Relaxed structures from a DFT study of the reaction Si-O + HCl → Si-Cl + H-O of one molecule with one Si-O bond in organosilicate glass (SiCOH) with CH2 as a quarter of its bridges (modelled as Si32C16O48H32)

They can include metastable forms, forms that only their symmetry keeps from distorting, and reference structures, such as a clean host or a free molecule. Many lattices were held, and may come from another functional. Learned potentials proposed many of the starting structures, and made any amorphous part.

A cell of the film with the gas or its products, at a minimum along the reaction's path (16 C, 1 Cl, 33 H, 48 O and 32 Si atoms), relaxed in r2SCAN+rVV10:
130
Lattice="11.8382 0.1619 0.2626 0.1612 11.999 0.07 0.2624 0.0721 12.0268" pbc="T T T"
C 9.442 9.107 0.312
O 8.12 4.033 0.521
H 9.861 10.003 0.793
H 1.396 0.927 0.927
O 4.837 1.413 0.859
O 8.379 6.58 0.985
O 2.395 9.805 1.031
H 7.455 11.487 1.085
H 4.158 3.831 1.435
Si 8.548 8.082 1.614
Si 5.912 9.661 1.594
Si 8.094 5.147 1.705
H 7.33 2.445 1.788
C 6.716 11.303 1.875
O 7.052 8.583 2.011
Si 5.638 0.861 2.182
H 1.171 4.873 2.185
O 6.647 5.088 2.427
C 4.122 4.035 2.513
H 10.348 4.809 2.499
H 2.493 7.347 2.527
O 4.603 9.481 2.531
Si 2.986 9.652 2.528
H 3.963 5.123 2.611
C 6.728 2.248 2.682
H 0.292 3.469 2.812
H 7.308 11.119 2.788
O 2.364 1.687 2.937
C 1.076 4.198 3.046
C 9.384 4.936 3.014
H 10.564 8.298 2.991
H 1.111 8.273 3.104
Si 5.861 3.83 3.181
C 9.524 8.015 3.209
C 2.199 8.156 3.213
Si 2.662 3.262 3.323
O 2.581 11.018 3.301
O 4.624 0.514 3.428
H 7.422 1.945 3.472
H 9.226 4.017 3.595
Si 3.028 0.423 3.748
H 9.134 8.799 3.874
Si 9.654 6.403 4.146
Si 0.649 5.165 4.55
O 11.208 6.306 4.662
Cl 10.894 1.682 4.916
O 3.015 3.28 4.926
Si 2.485 7.572 4.919
C 6.057 4.073 5.031
O 1.921 6.054 4.992
H 7.034 4.582 5.102
H 6.841 0.709 5.169
O 4.06 7.519 5.316
H 5.314 4.814 5.367
C 2.673 0.565 5.536
H 11.36 2.774 5.468
O 8.7 6.362 5.482
H 8.222 1.715 5.626
H 1.598 0.38 5.66
O 0.331 4.108 5.777
H 8.945 10.629 5.897
C 7.263 1.314 5.984
O 1.713 8.531 5.966
H 3.356 11.766 6.138
Si 3.125 2.222 6.164
O 6.52 7.609 6.186
Si 6.14 2.746 6.341
Si 4.988 7.94 6.561
O 4.638 2.227 6.731
Si 7.907 6.99 6.75
O 4.78 9.509 6.884
C 9.129 10.942 6.937
H 10.012 11.602 6.88
O 2.1 2.8 7.294
Si 0.987 3.967 7.264
Si 0.93 8.905 7.318
O 11.185 9.011 7.292
Si 7.759 12.113 7.424
O 8.741 8.167 7.458
O 6.764 3.395 7.703
O 1.659 5.369 7.714
O 1.329 10.428 7.722
O 6.34 11.382 7.73
Si 9.703 9.419 7.819
O 7.584 5.879 7.881
O 4.556 7.134 7.89
Si 5.068 10.512 8.13
O 3.738 11.392 8.383
O 11.616 3.79 8.544
O 1.326 7.847 8.492
O 8.058 0.838 8.75
Si 6.89 4.65 8.684
Si 2.202 11.145 8.898
Si 1.595 6.332 9.027
O 1.474 0.623 9.224
O 5.402 5.053 9.211
Si 4.587 6.44 9.345
O 9.828 9.603 9.44
H 3.906 2.249 9.477
O 5.361 9.704 9.487
O 3.041 6.237 9.787
O 7.772 4.25 9.968
Si 11.654 4.079 10.155
H 11.185 6.447 10.225
H 2.761 9.169 10.245
Si 7.685 0.686 10.311
C 12.101 5.869 10.42
O 7.609 8.744 10.439
C 2.128 10.055 10.365
O 6.089 0.709 10.535
Si 1.811 1.572 10.543
C 3.591 2.134 10.523
O 5.345 7.331 10.465
H 1.095 9.701 10.479
O 0.9 2.922 10.55
Si 6.006 8.795 10.642
O 10.214 3.736 10.762
Si 8.88 9.711 10.762
O 8.416 11.268 10.94
H 3.646 3.133 10.975
O 8.352 1.914 11.132
Si 8.663 3.507 11.084
H 0.534 5.887 11.205
Si 4.727 0.972 11.384
O 4.151 11.537 11.641
Si 2.631 10.971 11.861
H 0.35 0.255 12.008
C 1.423 0.489 12.011
H 10.572 8.555 12.073
O 5.712 9.379 12.104

A cell of the film after the reaction (16 C, 1 Cl, 33 H, 48 O and 32 Si atoms), relaxed in r2SCAN+rVV10:
130
Lattice="11.8382 0.1619 0.2626 0.1612 11.999 0.07 0.2624 0.0721 12.0268" pbc="T T T"
H 0.084 0.442 0.014
C 1.17 0.578 0.098
O 8.004 3.974 0.474
H 9.855 9.884 0.649
O 2.446 9.868 0.834
O 8.351 6.489 0.903
O 4.87 1.121 0.978
H 1.401 0.918 1.114
H 7.644 11.461 1.298
H 4.116 3.834 1.452
Si 8.536 7.999 1.5
Si 5.996 9.68 1.558
Si 8.035 5.085 1.662
H 7.224 2.426 1.781
O 7.032 8.483 1.897
C 6.876 11.232 2.048
H 0.968 4.622 2.166
Si 5.712 0.739 2.318
H 2.756 7.271 2.339
Si 3.011 9.619 2.338
O 6.602 5.054 2.416
O 4.629 9.483 2.398
C 4.065 4.017 2.532
H 10.297 4.709 2.455
H 3.892 5.1 2.645
C 6.691 2.236 2.722
H 1.235 8.031 2.787
H 10.622 8.112 2.759
O 2.45 1.603 2.874
H 0.213 3.223 2.943
C 9.335 4.87 2.963
C 2.317 8.048 2.985
H 7.409 10.968 2.974
C 0.971 4.004 3.074
C 9.577 7.932 3.058
Si 5.806 3.819 3.198
O 2.59 10.945 3.177
Si 2.623 3.182 3.311
O 4.669 0.375 3.534
H 7.458 2.022 3.473
H 9.154 3.973 3.572
Si 3.048 0.315 3.699
H 9.311 8.779 3.706
Si 9.635 6.356 4.07
Si 0.616 5.057 4.547
O 11.166 6.196 4.646
Si 2.47 7.486 4.736
O 1.955 5.943 4.79
O 2.949 3.186 4.92
C 5.978 4.088 5.047
H 6.922 0.83 5.115
H 6.941 4.622 5.129
O 8.607 6.409 5.35
O 3.99 7.541 5.33
C 2.574 0.467 5.448
H 5.212 4.812 5.369
H 1.479 0.389 5.5
O 1.463 8.35 5.645
H 8.251 1.815 5.743
O 0.346 4.105 5.853
H 8.536 10.43 5.864
C 7.272 1.384 5.996
Si 3.095 2.087 6.105
H 3.132 11.611 6.062
O 6.49 7.73 6.178
Si 6.078 2.755 6.351
Si 4.938 8.023 6.55
H 9.77 11.492 6.517
O 4.604 2.115 6.66
Si 7.873 7.023 6.665
O 4.68 9.591 6.842
C 8.919 10.855 6.806
Si 0.948 8.79 7.105
O 11.195 9.169 7.235
O 2.074 2.627 7.288
Si 1.012 3.876 7.3
O 8.822 8.095 7.398
Si 7.653 12.101 7.385
O 1.785 10.082 7.502
O 7.536 5.863 7.746
Si 9.679 9.438 7.734
O 6.175 11.499 7.689
O 6.58 3.419 7.757
O 1.831 5.183 7.781
O 4.58 7.211 7.9
Si 4.871 10.649 8.07
Cl 11.777 0.331 8.157
O 1.278 7.678 8.24
O 3.558 11.57 8.289
H 1.991 1.72 8.635
Si 1.944 11.271 8.649
O 8.025 0.777 8.704
O 11.722 3.719 8.677
Si 6.869 4.706 8.666
Si 1.632 6.287 8.966
O 5.464 5.209 9.317
O 1.909 1.116 9.422
Si 4.591 6.569 9.38
O 9.785 9.653 9.351
O 5.151 9.853 9.447
O 3.041 6.324 9.79
H 3.994 2.804 9.938
O 7.862 4.291 9.87
H 11.193 6.547 10.049
H 2.189 9.373 10.07
O 7.499 8.888 10.213
Si 7.696 0.699 10.277
Si 11.689 4.176 10.251
C 1.749 10.364 10.251
C 12.08 5.974 10.354
H 0.679 10.193 10.437
O 6.106 0.792 10.547
O 5.257 7.519 10.51
Si 5.922 8.994 10.561
Si 8.819 9.74 10.654
O 0.992 3.207 10.812
Si 1.98 1.917 10.896
O 10.253 3.804 10.854
O 8.421 1.934 11.024
C 3.749 2.465 10.956
Si 8.681 3.531 11.033
O 8.418 11.298 10.951
H 0.475 6.091 11.126
Si 4.769 1.005 11.439
O 4.029 11.666 11.36
H 3.927 3.313 11.622
Si 2.535 11.111 11.731
H 10.473 8.447 11.864
O 5.829 9.662 12.02
C 9.64 9.091 12.192

A cell of the film after the gas was taken out (16 C, 32 H, 48 O and 32 Si atoms), relaxed in r2SCAN+rVV10:
128
Lattice="11.8382 0.1619 0.2626 0.1612 11.999 0.07 0.2624 0.0721 12.0268" pbc="T T T"
C 9.45 9.116 0.295
O 8.119 4.045 0.508
O 4.818 1.41 0.845
H 9.872 10.008 0.778
H 1.416 0.929 0.911
O 8.379 6.591 0.972
O 2.411 9.809 1.008
H 7.456 11.505 1.079
H 4.144 3.842 1.415
Si 8.555 8.092 1.599
Si 5.919 9.673 1.579
Si 8.088 5.159 1.691
H 7.31 2.461 1.762
C 6.715 11.318 1.865
O 7.061 8.598 1.996
Si 5.627 0.871 2.167
H 1.131 4.851 2.17
O 6.638 5.1 2.407
C 4.108 4.045 2.493
H 10.337 4.796 2.502
H 2.498 7.352 2.51
O 4.61 9.489 2.516
Si 2.993 9.656 2.508
H 3.943 5.133 2.591
C 6.712 2.263 2.659
H 0.276 3.452 2.837
H 7.303 11.135 2.781
O 2.351 1.691 2.923
C 1.059 4.191 3.043
C 9.372 4.944 3.007
H 10.574 8.299 2.97
H 1.117 8.278 3.082
Si 5.847 3.845 3.162
C 9.533 8.024 3.191
C 2.205 8.163 3.193
Si 2.652 3.268 3.309
O 2.583 11.022 3.28
O 4.619 0.526 3.419
H 7.41 1.961 3.446
H 9.192 4.037 3.599
Si 3.022 0.429 3.732
H 9.15 8.812 3.855
Si 9.659 6.414 4.134
Si 0.644 5.16 4.552
O 11.211 6.315 4.646
O 3.026 3.282 4.907
Si 2.484 7.576 4.9
C 6.05 4.084 5.014
O 1.926 6.06 4.963
H 6.911 0.743 5.137
H 7.023 4.599 5.085
O 4.06 7.532 5.302
H 5.304 4.821 5.354
C 2.64 0.577 5.515
O 8.699 6.381 5.466
H 1.557 0.426 5.619
H 8.259 1.768 5.651
O 0.339 4.127 5.776
O 1.709 8.537 5.945
H 8.876 10.594 5.887
C 7.297 1.343 5.973
Si 3.121 2.226 6.146
H 3.283 11.763 6.13
O 6.523 7.628 6.176
Si 6.137 2.754 6.321
Si 4.989 7.956 6.546
O 4.644 2.201 6.691
Si 7.906 6.997 6.738
H 9.994 11.58 6.802
O 4.783 9.528 6.864
C 9.107 10.934 6.909
Si 0.989 3.971 7.245
O 2.117 2.812 7.287
Si 0.927 8.91 7.298
O 11.181 9.026 7.269
Si 7.76 12.127 7.411
O 8.744 8.163 7.464
O 6.74 3.4 7.695
O 1.673 5.367 7.716
O 1.324 10.435 7.702
O 6.327 11.419 7.701
Si 9.701 9.423 7.805
O 7.576 5.877 7.857
O 4.557 7.154 7.876
Si 5.066 10.532 8.108
O 3.73 11.401 8.365
O 11.63 3.79 8.542
O 1.316 7.853 8.473
O 8.067 0.839 8.738
Si 6.879 4.657 8.671
Si 2.195 11.152 8.881
Si 1.597 6.34 9.016
O 1.464 0.628 9.211
O 5.396 5.072 9.202
Si 4.587 6.463 9.332
H 3.9 2.243 9.449
O 9.834 9.627 9.424
O 5.376 9.729 9.464
O 3.042 6.269 9.782
O 7.765 4.257 9.953
Si 11.661 4.088 10.146
H 11.191 6.453 10.229
H 2.753 9.17 10.221
Si 7.692 0.698 10.302
C 2.124 10.057 10.346
C 12.11 5.877 10.416
O 5.354 7.353 10.446
O 7.618 8.761 10.421
O 6.096 0.726 10.523
Si 1.809 1.577 10.529
C 3.59 2.138 10.498
H 1.09 9.707 10.463
O 0.895 2.923 10.555
Si 6.015 8.817 10.622
O 10.214 3.757 10.748
Si 8.888 9.726 10.748
H 3.65 3.141 10.94
O 8.422 11.281 10.936
O 8.36 1.927 11.118
Si 8.665 3.522 11.068
H 0.549 5.892 11.2
Si 4.725 0.978 11.361
O 4.154 11.539 11.601
Si 2.637 10.973 11.838
H 0.359 0.259 12.005
C 1.432 0.491 11.998
H 10.578 8.56 12.054
O 5.723 9.398 12.086

A cell of the film with the gas or its products, at a minimum along the reaction's path (16 C, 1 Cl, 33 H, 48 O and 32 Si atoms), relaxed in r2SCAN+rVV10:
130
Lattice="12.08 0.0068 0.0927 0.0092 11.5785 -0.2185 0.0942 -0.2168 11.8765" pbc="T T T"
O 9.292 9.715 -0.093
O 11.414 1.346 0.091
H 6.494 4.343 0.052
O 8.717 7.17 0.097
H 7.023 8.331 0.077
Cl 5.844 8.868 0.115
O 8.532 0.618 0.221
O 2.387 2.014 0.422
H 10.324 4.002 0.407
H 1.237 9.516 0.42
C 6.635 5.326 0.521
Si 8.478 5.624 0.705
H 3.87 6.649 0.811
O 11.163 7.94 0.78
Si 1.517 3.249 1.024
Si 3.261 0.799 1.058
O 4.724 1.326 1.443
H 2.462 8.918 1.536
C 1.431 9.285 1.466
Si 11.401 1.436 1.714
Si 8.267 1.007 1.787
O 7.141 2.2 1.772
O 0.321 2.675 1.948
O 2.421 4.186 1.939
C 4.005 6.422 1.879
O 1.071 6.502 1.874
Si 0.249 7.924 1.855
H 6.884 10.635 1.936
Si 5.538 5.353 2.043
O 11.98 0.036 2.298
O 2.541 0.24 2.4
Si 5.651 2.253 2.433
O 5.168 3.797 2.402
Si 2.401 5.717 2.446
H 4.239 7.38 2.361
Si 1.269 10.84 2.426
C 9.792 1.766 2.505
H 9.623 2.85 2.508
C 9.105 5.781 2.467
H 9.678 6.715 2.465
C 7.623 11.157 2.564
H 9.834 4.995 2.706
H 8.429 10.433 2.754
O 6.372 5.982 3.315
H 10.682 8.879 3.521
H 9.886 1.469 3.559
C 11.572 8.241 3.624
Si 7.897 5.842 3.873
O 1.165 10.523 4.02
C 5.677 1.546 4.139
O 2.252 5.576 4.062
H 11.251 7.301 4.092
H 4.839 10.155 4.171
Si 6.769 0.036 4.387
H 4.654 1.314 4.466
O 2.099 8.142 4.614
Si 0.735 9.075 4.644
H 6.254 9.235 4.627
O 8.066 4.398 4.653
H 7.953 8.172 4.733
H 6.034 2.342 4.806
C 5.74 10.188 4.808
C 8.191 7.182 5.14
Si 2.197 6.643 5.251
H 9.277 7.199 5.334
O 7.989 0.344 5.479
Si 8.353 4.109 6.218
O 0.872 6.445 6.173
O 3.502 6.471 6.168
H 0.561 1.843 6.281
C 0.174 9.22 6.397
H 0.81 3.578 6.498
O 9.963 4.002 6.481
H 11.242 9.649 6.531
Si 5.091 10.197 6.531
O 7.683 2.694 6.634
Si 8.366 1.225 6.774
Si 7.469 6.875 6.837
O 4.065 8.959 6.802
H 0.847 9.911 6.924
O 4.27 0.009 7.006
O 9.971 1.441 6.959
C 0.432 2.671 6.99
O 5.874 7.096 6.968
O 7.696 5.277 7.101
Si 4.33 7.407 7.188
Si 0.256 7.555 7.21
Si 10.704 2.854 7.389
O 10.879 6.997 7.681
H 8.528 8.879 7.742
O 6.23 10.107 7.716
O 7.858 0.547 8.129
C 8.278 7.894 8.153
O 2.903 1.793 8.285
Si 3.871 0.525 8.503
Si 1.42 2.4 8.526
O 1.233 7.661 8.495
O 3.818 7.115 8.705
Si 9.75 7.082 8.843
Si 6.805 11.239 8.753
H 7.536 8.065 8.943
O 10.358 3.189 8.966
O 3.033 10.898 8.99
H 10.621 10.351 9.071
H 9.974 0.405 9.23
O 1.698 3.864 9.176
H 5.793 1.824 9.338
O 9.294 5.596 9.308
C 5.418 0.802 9.494
O 0.599 1.418 9.531
Si 2.445 7.403 9.525
C 10.399 11.23 9.691
O 7.66 10.522 9.938
Si 10.223 4.459 9.993
O 11.677 5.201 10.121
O 10.449 7.852 10.105
Si 1.125 4.802 10.35
O 2.649 8.729 10.435
Si 2.518 10.345 10.41
O 2.055 6.134 10.468
Si 11.939 0.362 10.605
H 5.2 0.701 10.563
O 0.962 10.759 10.627
Si 9.007 10.793 10.841
H 8.91 3.179 11.616
O 3.431 10.98 11.601
O 1.063 3.939 11.7
C 9.555 4.068 11.665
H 6.362 5.844 11.669
Si 10.016 8.004 11.658

A cell of the film after the reaction (16 C, 1 Cl, 33 H, 48 O and 32 Si atoms), relaxed in r2SCAN+rVV10:
130
Lattice="12.08 0.0068 0.0927 0.0092 11.5785 -0.2185 0.0942 -0.2168 11.8765" pbc="T T T"
O 8.864 7.091 -0.031
O 8.541 0.633 0.159
H 10.267 3.913 0.339
O 2.442 2.057 0.388
H 1.347 9.509 0.404
C 6.652 5.417 0.457
Si 8.516 5.635 0.657
O 11.198 8.045 0.729
H 3.869 6.757 0.785
Si 3.257 0.794 1
Si 1.533 3.265 0.981
O 4.762 1.224 1.357
C 1.475 9.31 1.465
Si 11.399 1.448 1.646
H 2.498 8.944 1.611
Si 8.275 1.046 1.715
O 7.148 2.247 1.668
C 3.998 6.45 1.835
O 1.06 6.542 1.828
Si 0.253 7.979 1.818
O 0.335 2.672 1.885
O 2.389 4.22 1.924
Si 5.474 5.314 1.877
H 6.865 10.699 1.886
O 5.069 3.748 2.13
O 11.974 0.045 2.224
Si 5.645 2.234 2.287
O 2.533 0.283 2.357
C 9.796 1.796 2.441
H 9.641 2.881 2.446
Si 2.377 5.756 2.4
C 9.145 5.758 2.417
H 9.801 6.635 2.365
H 4.283 7.359 2.379
Si 1.265 10.876 2.388
Cl 7.056 7.903 2.464
C 7.608 11.228 2.504
H 9.769 4.908 2.713
H 8.392 10.484 2.698
O 6.248 5.522 3.447
H 9.887 1.494 3.494
H 10.659 8.898 3.474
C 11.564 8.281 3.583
Si 7.927 6.116 3.769
C 5.686 1.643 4.038
H 6.151 4.707 3.977
O 2.273 5.637 4.019
H 11.258 7.335 4.05
O 1.139 10.581 3.984
H 4.806 10.239 4.104
Si 6.75 0.105 4.321
H 4.669 1.465 4.412
H 6.232 9.331 4.53
O 8.115 4.63 4.627
O 2.089 8.205 4.57
Si 0.715 9.128 4.605
H 6.11 2.437 4.672
C 5.708 10.273 4.74
H 8.163 8.335 4.906
Si 2.202 6.708 5.205
C 8.246 7.286 5.197
O 7.948 0.409 5.435
H 9.314 7.118 5.434
O 0.877 6.489 6.119
O 3.52 6.536 6.105
H 0.532 1.827 6.234
Si 8.384 4.228 6.159
H 0.813 3.564 6.411
O 9.985 4.076 6.445
C 0.158 9.26 6.359
O 7.687 2.797 6.494
H 11.226 9.688 6.498
Si 5.086 10.266 6.464
Si 8.331 1.319 6.709
O 4.077 9.017 6.759
O 9.938 1.505 6.903
C 0.42 2.676 6.922
Si 7.479 6.934 6.859
O 5.878 7.142 6.948
H 0.833 9.945 6.89
O 4.245 0.063 6.96
O 7.7 5.334 7.108
Si 4.334 7.466 7.145
Si 0.239 7.588 7.156
Si 10.699 2.901 7.335
O 10.863 7.022 7.615
O 6.245 10.19 7.63
H 8.51 8.935 7.779
O 7.798 0.689 8.085
C 8.279 7.943 8.182
O 2.886 1.837 8.25
O 1.214 7.679 8.443
Si 3.837 0.556 8.462
Si 1.393 2.425 8.468
O 3.804 7.155 8.651
Si 6.784 11.316 8.691
Si 9.772 7.12 8.817
O 10.377 3.228 8.916
O 2.989 10.923 8.927
H 7.559 8.09 8.997
H 10.595 10.388 8.985
O 1.647 3.899 9.103
H 9.94 0.443 9.165
O 9.312 5.632 9.269
H 5.719 1.859 9.372
C 5.371 0.822 9.471
O 0.584 1.433 9.471
Si 2.425 7.422 9.469
C 10.368 11.258 9.615
O 7.625 10.578 9.876
Si 10.213 4.481 9.961
O 10.522 7.904 10.038
O 11.66 5.229 10.136
Si 1.114 4.824 10.306
Si 2.473 10.359 10.343
O 2.056 6.149 10.412
O 2.624 8.747 10.38
Si 11.908 0.379 10.535
H 5.149 0.659 10.531
O 0.917 10.764 10.562
Si 8.988 10.804 10.774
H 8.841 3.166 11.515
O 3.381 10.983 11.54
O 1.099 3.948 11.647
C 9.512 4.031 11.604
Si 10.046 8.028 11.59
H 6.562 4.302 11.727
H 6.446 6.065 11.727
O 9.358 9.499 11.692
O 11.498 1.149 11.901

A cell of the film with the gas or its products, at a minimum along the reaction's path (16 C, 1 Cl, 33 H, 48 O and 32 Si atoms), relaxed in r2SCAN+rVV10:
130
Lattice="11.7516 0.0653 0.281 0.067 12.158 -0.0849 0.2799 -0.0834 11.991" pbc="T T T"
Si 5.661 5.608 0.147
H 5.056 3.248 0.157
H 4.887 7.934 0.216
C 4.574 11.66 0.156
H 5.184 0.362 0.32
O 7.26 5.889 0.34
O 1.995 0.654 0.574
Si 2.849 6.588 0.553
C 4.625 7.02 0.765
Si 8.065 7.229 0.793
Si 1.685 2.18 1.011
C 5.196 3.991 0.954
O 7.226 10.465 0.973
O 0.141 10.873 1.091
O 1.826 7.703 1.169
O 2.656 5.227 1.452
O 9.455 6.793 1.509
Si 10.283 11.113 1.531
H 6.033 3.639 1.572
H 9.381 1.287 1.688
O 0.233 2.211 1.682
H 4.793 7.219 1.828
O 7.133 7.992 1.909
Si 4.224 11.042 1.869
O 2.823 2.697 2.046
Si 3.673 4.088 2.009
O 2.685 10.572 1.963
Si 6.714 9.529 2.201
O 5.123 9.739 2.301
C 9.796 0.585 2.423
Si 1.135 10.752 2.396
O 9.774 9.891 2.501
Si 1.194 7.815 2.66
O 4.498 0.042 3.041
Si 10.064 6.583 3.014
O 11.652 6.914 3.039
O 0.74 9.315 3.064
H 9.008 0.402 3.166
Si 11.293 1.414 3.196
O 9.864 5.015 3.436
O 4.121 4.442 3.537
C 0.726 0.038 3.572
O 7.435 9.902 3.608
O 2.388 7.406 3.674
H 1.663 0.535 3.86
Si 9.004 9.466 3.863
C 9.159 7.661 4.219
H 8.141 7.255 4.305
H 0.438 2.842 4.437
H 0.368 11.832 4.435
Si 4.626 0.505 4.582
C 11.127 2.623 4.606
O 4.197 2.072 4.657
H 5.003 6.813 4.714
Si 4.713 3.585 4.775
O 6.342 3.605 4.76
Si 10.161 4.178 4.806
H 7.075 0.741 4.856
O 9.516 10.355 5.124
Si 2.649 7.096 5.234
H 9.651 7.512 5.189
H 6.549 11.328 5.294
C 6.263 0.245 5.401
O 3.572 11.884 5.41
H 10.899 2.039 5.511
O 1.834 5.721 5.54
O 8.787 3.79 5.572
C 4.439 7.003 5.639
O 10.963 5.234 5.779
H 4.758 7.986 6.011
Si 7.263 3.83 6.117
O 4.29 4.251 6.192
O 2.001 8.261 6.19
H 7.241 6.297 6.334
Si 0.541 5.292 6.415
O 11.188 8.93 6.607
Si 10.124 10.156 6.609
Si 4.919 5.649 6.811
O 2.061 1.452 6.901
C 6.778 5.463 6.877
Si 3.188 0.29 6.989
O 0.883 3.825 6.986
O 10.931 11.528 6.958
Si 6.182 0.861 7.166
Si 0.706 8.282 7.16
C 6.986 2.518 7.42
H 7.966 9.323 7.464
O 4.584 0.881 7.579
Si 1.016 2.405 7.681
C 0.317 6.569 7.738
H 7.982 2.3 7.836
O 2.679 11.234 7.799
H 7.142 5.505 7.912
C 8.829 9.842 7.9
O 11.295 1.779 7.994
O 6.973 11.98 8.129
H 6.432 2.993 8.245
O 4.253 5.852 8.287
Si 10.897 0.271 8.398
O 1.028 9.274 8.435
H 1.032 6.317 8.535
H 11.069 6.58 8.466
H 9.278 9.134 8.613
Si 1.622 10.737 8.923
Si 8.247 11.32 8.864
O 0.351 11.758 9.021
O 9.421 0.233 9.057
O 1.491 2.606 9.199
O 3.828 3.687 9.772
Si 4.143 5.287 9.807
H 0.395 8.465 9.94
Si 2.723 2.604 10.223
O 3.408 1.134 10.31
H 2.717 7.195 10.27
H 3.227 9.803 10.425
O 7.843 10.908 10.386
O 5.605 5.448 10.523
C 2.454 10.578 10.544
H 1.851 5.703 10.605
H 9.252 7.996 10.649
C 2.82 6.201 10.733
H 7.507 8.127 10.802
Cl 11.674 7.937 11.276
C 8.459 8.299 11.335
H 1.742 10.197 11.289
Si 3.28 12.062 11.309
H 5.392 10.827 11.557
O 2.08 3.005 11.659
Si 8.47 10.124 11.669
O 9.906 10.791 12.046

A cell of the film with the gas or its products, at a minimum along the reaction's path (16 C, 1 Cl, 33 H, 48 O and 32 Si atoms), relaxed in r2SCAN+rVV10:
130
Lattice="11.7516 0.0653 0.281 0.067 12.158 -0.0849 0.2799 -0.0834 11.991" pbc="T T T"
C 4.572 11.665 0.15
H 5.054 3.258 0.156
Si 5.657 5.616 0.153
H 10.913 7.545 0.236
H 4.881 7.944 0.219
H 5.184 0.366 0.308
O 7.259 5.894 0.356
Si 2.845 6.592 0.548
O 1.994 0.651 0.575
C 4.62 7.03 0.77
Si 8.06 7.24 0.788
Si 1.681 2.178 1.006
C 5.192 3.998 0.955
O 7.233 10.471 0.961
O 0.146 10.868 1.092
O 1.805 7.702 1.153
O 2.651 5.233 1.451
O 9.48 6.822 1.486
Si 10.289 11.108 1.527
H 6.028 3.646 1.574
H 9.366 1.272 1.697
O 0.23 2.209 1.681
H 4.783 7.231 1.834
O 7.142 8.003 1.91
Si 4.226 11.051 1.864
O 2.818 2.702 2.039
Si 3.667 4.093 2.009
O 2.692 10.57 1.965
Si 6.721 9.544 2.195
O 5.131 9.75 2.296
C 9.796 0.573 2.426
Si 1.143 10.755 2.397
O 9.782 9.873 2.486
Si 1.201 7.82 2.658
O 4.497 0.05 3.039
Si 10.064 6.588 3.016
O 11.648 6.927 3.027
O 0.748 9.317 3.067
H 9.018 0.382 3.177
Si 11.292 1.41 3.193
O 9.863 5.018 3.412
O 4.116 4.445 3.536
C 0.73 0.041 3.571
O 7.445 9.918 3.599
O 2.402 7.397 3.653
H 1.665 0.542 3.856
Si 9.01 9.47 3.857
C 9.149 7.662 4.212
H 8.131 7.259 4.297
H 0.375 11.834 4.435
H 0.419 2.821 4.461
Si 4.63 0.51 4.581
C 11.109 2.616 4.601
O 4.197 2.076 4.653
H 5.017 6.799 4.714
H 7.079 0.765 4.838
Si 4.71 3.588 4.775
O 6.339 3.615 4.76
Si 10.161 4.184 4.79
O 9.531 10.356 5.113
Si 2.657 7.09 5.219
H 9.641 7.51 5.182
H 6.57 11.344 5.274
C 6.274 0.258 5.387
O 3.587 11.885 5.416
H 10.852 2.033 5.499
O 1.846 5.71 5.515
O 8.784 3.822 5.559
C 4.445 6.998 5.633
O 10.978 5.241 5.745
H 4.762 7.983 6.001
Si 7.264 3.841 6.115
O 4.288 4.25 6.194
O 2.003 8.252 6.163
Si 0.551 5.29 6.393
H 7.238 6.306 6.354
O 11.195 8.915 6.584
Si 10.144 10.149 6.599
Si 4.916 5.648 6.814
O 2.08 1.453 6.901
C 6.774 5.465 6.887
O 10.951 11.522 6.949
Si 3.207 0.29 6.998
O 0.883 3.816 6.951
Si 6.2 0.866 7.156
Si 0.717 8.283 7.152
C 7.007 2.52 7.412
H 7.989 9.308 7.464
O 4.606 0.891 7.575
Si 1.027 2.407 7.668
C 0.328 6.563 7.717
H 8.009 2.302 7.816
O 2.709 11.244 7.819
H 7.134 5.497 7.923
C 8.85 9.837 7.892
O 11.309 1.775 7.986
O 6.994 11.977 8.11
H 6.461 2.989 8.246
O 4.249 5.848 8.29
Si 10.919 0.264 8.39
H 11.077 6.58 8.438
O 1.044 9.287 8.39
H 1.034 6.313 8.521
H 9.313 9.14 8.607
Si 8.266 11.318 8.848
Si 1.629 10.718 8.917
O 9.439 0.23 9.045
O 0.371 11.761 9.016
O 1.502 2.636 9.182
O 3.843 3.686 9.794
Si 4.146 5.289 9.812
Si 2.722 2.608 10.221
O 3.396 1.134 10.306
H 2.7 7.188 10.263
H 3.232 9.797 10.431
O 7.856 10.909 10.371
O 5.609 5.464 10.527
C 2.457 10.569 10.544
H 1.856 5.688 10.605
H 9.254 7.999 10.637
C 2.818 6.199 10.731
H 7.512 8.13 10.797
Cl 11.709 7.996 11.169
C 8.465 8.302 11.328
H 1.74 10.183 11.28
Si 3.273 12.058 11.303
H 5.386 10.827 11.554
O 2.066 3.003 11.653
Si 8.479 10.13 11.657
O 9.916 10.788 12.041
